Relaxed structures: Pnma MoO3(100) on Fm-3m NaCl(110)

3 cells of MoO3(100) on 2 of NaCl(110), with [001] along [1-10]; the film is strained by +0.6% and +0.4% in the plane and −0.5% along its normal. The learned potential PET-MAD placed the film on the substrate, for up to three pairs of terminations. DFT then relaxed up to 6 Å on each side of the interface, with the rest of the substrate held and the rest of the film rigid, and the same atoms of each slab alone.

The interface (20 Cl, 18 Mo, 20 Na and 54 O atoms), relaxed in r2SCAN+rVV10:
112
Lattice="3.9255 0 0 0 11.1029 0 0 0 53.76" pbc="T T F"
Cl 1.968 0 7.17
Cl 1.968 5.551 7.17
Na 1.958 2.779 7.37
Na 1.958 8.33 7.37
Na 0.006 0.002 9.089
Na 0.006 5.554 9.089
Cl 3.924 2.776 9.183
Cl 3.924 8.328 9.183
Cl 1.964 0 11.109
Cl 1.964 5.551 11.109
Na 1.959 2.776 11.157
Na 1.959 8.328 11.157
Na 0 0 13.092
Cl 0 2.776 13.092
Na 0 5.551 13.092
Cl 0 8.327 13.092
Cl 1.963 0 15.054
Na 1.963 2.776 15.054
Cl 1.963 5.551 15.054
Na 1.963 8.327 15.054
Na 0 0 17.017
Cl 0 2.776 17.017
Na 0 5.551 17.017
Cl 0 8.327 17.017
Cl 1.963 0 18.98
Na 1.963 2.776 18.98
Cl 1.963 5.551 18.98
Na 1.963 8.327 18.98
Na 3.922 5.552 20.941
Na 3.921 0 20.974
Cl 3.925 2.762 20.977
Cl 3.925 8.342 20.981
Cl 1.956 5.553 22.895
Cl 1.95 0.001 23.022
Na 1.965 2.794 23.014
Na 1.964 8.31 23.022
Na 3.912 5.551 24.786
Cl 0.006 2.87 24.934
Na 3.902 11.1 24.9
Cl 0.006 8.232 24.952
O 1.989 5.567 26.617
O 1.979 1.506 26.765
O 1.98 9.645 26.762
Mo 1.809 5.574 28.289
Mo 1.796 1.843 28.389
Mo 1.796 9.305 28.386
O 0.079 5.574 28.485
O 0.063 1.876 28.583
O 0.063 9.273 28.58
O 2.105 3.728 28.807
O 2.105 7.42 28.802
O 2.096 0.022 29.023
O 2.122 1.891 30.706
O 2.111 5.574 30.653
O 2.122 9.256 30.703
O 0.237 0.022 31.032
O 0.221 3.743 30.999
O 0.221 7.405 30.999
Mo 2.439 0.022 31.22
Mo 2.417 3.734 31.216
Mo 2.417 7.414 31.216
O 2.238 0.023 32.878
O 2.238 3.724 32.878
O 2.238 7.425 32.878
O 0.284 1.875 33.454
O 0.284 5.576 33.454
O 0.284 9.277 33.454
Mo 0.457 1.888 35.12
Mo 0.457 5.589 35.12
Mo 0.457 9.29 35.12
O 2.184 1.933 35.335
O 2.184 5.634 35.335
O 2.184 9.335 35.335
O 0.152 0.054 35.641
O 0.152 3.755 35.641
O 0.152 7.456 35.641
O 0.139 1.896 37.454
O 0.139 5.597 37.454
O 0.139 9.298 37.454
O 2.032 0.025 37.765
O 2.032 3.726 37.765
O 2.032 7.427 37.765
Mo 3.759 0.053 37.977
Mo 3.759 3.754 37.977
Mo 3.759 7.455 37.977
O 0.007 0.061 39.644
O 0.007 3.762 39.644
O 0.007 7.463 39.644
O 1.98 1.914 40.239
O 1.98 5.615 40.239
O 1.98 9.316 40.239
Mo 1.809 1.913 41.903
Mo 1.809 5.614 41.903
Mo 1.809 9.315 41.903
O 0.082 1.911 42.123
O 0.082 5.612 42.123
O 0.082 9.313 42.123
O 2.109 0.061 42.423
O 2.109 3.762 42.423
O 2.109 7.463 42.423
O 2.109 1.911 44.247
O 2.109 5.612 44.247
O 2.109 9.313 44.247
O 0.217 0.06 44.576
O 0.217 3.761 44.576
O 0.217 7.462 44.576
Mo 2.409 0.058 44.781
Mo 2.409 3.759 44.781
Mo 2.409 7.46 44.781
O 2.225 0.06 46.437
O 2.225 3.761 46.437
O 2.225 7.462 46.437

The strained slab of Pnma MoO3(100) alone (18 Mo and 54 O atoms), relaxed in r2SCAN+rVV10:
72
Lattice="3.9255 0 0 0 11.1029 0 0 0 33.6" pbc="T T F"
O 1.994 1.869 6.992
O 1.994 5.569 6.992
O 1.994 9.271 6.992
Mo 1.814 1.869 8.648
Mo 1.814 5.569 8.648
Mo 1.814 9.271 8.648
O 0.081 1.87 8.858
O 0.081 5.571 8.857
O 0.081 9.272 8.857
O 2.116 0.019 9.175
O 2.116 3.72 9.175
O 2.116 7.421 9.175
O 2.135 1.868 10.992
O 2.135 5.569 10.992
O 2.135 9.27 10.992
O 0.242 0.018 11.302
O 0.242 3.718 11.302
O 0.242 7.419 11.302
Mo 2.44 0.017 11.513
Mo 2.44 3.718 11.513
Mo 2.44 7.419 11.513
O 2.26 0.018 13.174
O 2.26 3.719 13.174
O 2.26 7.419 13.174
O 0.306 1.87 13.75
O 0.306 5.571 13.75
O 0.306 9.271 13.75
Mo 0.478 1.883 15.416
Mo 0.478 5.584 15.416
Mo 0.478 9.285 15.416
O 2.205 1.928 15.631
O 2.205 5.629 15.631
O 2.205 9.33 15.631
O 0.174 0.049 15.937
O 0.174 3.75 15.937
O 0.174 7.451 15.937
O 0.161 1.891 17.75
O 0.161 5.592 17.75
O 0.161 9.293 17.75
O 2.054 0.02 18.061
O 2.054 3.721 18.061
O 2.054 7.422 18.061
Mo 3.781 0.048 18.274
Mo 3.781 3.749 18.274
Mo 3.781 7.45 18.274
O 0.029 0.056 19.94
O 0.029 3.756 19.94
O 0.029 7.457 19.94
O 2.002 1.909 20.535
O 2.002 5.61 20.535
O 2.002 9.311 20.535
Mo 1.831 1.908 22.199
Mo 1.831 5.609 22.199
Mo 1.831 9.31 22.199
O 0.104 1.906 22.419
O 0.104 5.607 22.419
O 0.104 9.308 22.419
O 2.131 0.056 22.719
O 2.131 3.757 22.719
O 2.131 7.458 22.719
O 2.131 1.906 24.543
O 2.131 5.607 24.543
O 2.131 9.308 24.543
O 0.239 0.055 24.872
O 0.239 3.756 24.872
O 0.239 7.457 24.872
Mo 2.431 0.053 25.078
Mo 2.431 3.754 25.078
Mo 2.431 7.455 25.078
O 2.247 0.055 26.733
O 2.247 3.756 26.733
O 2.247 7.457 26.733
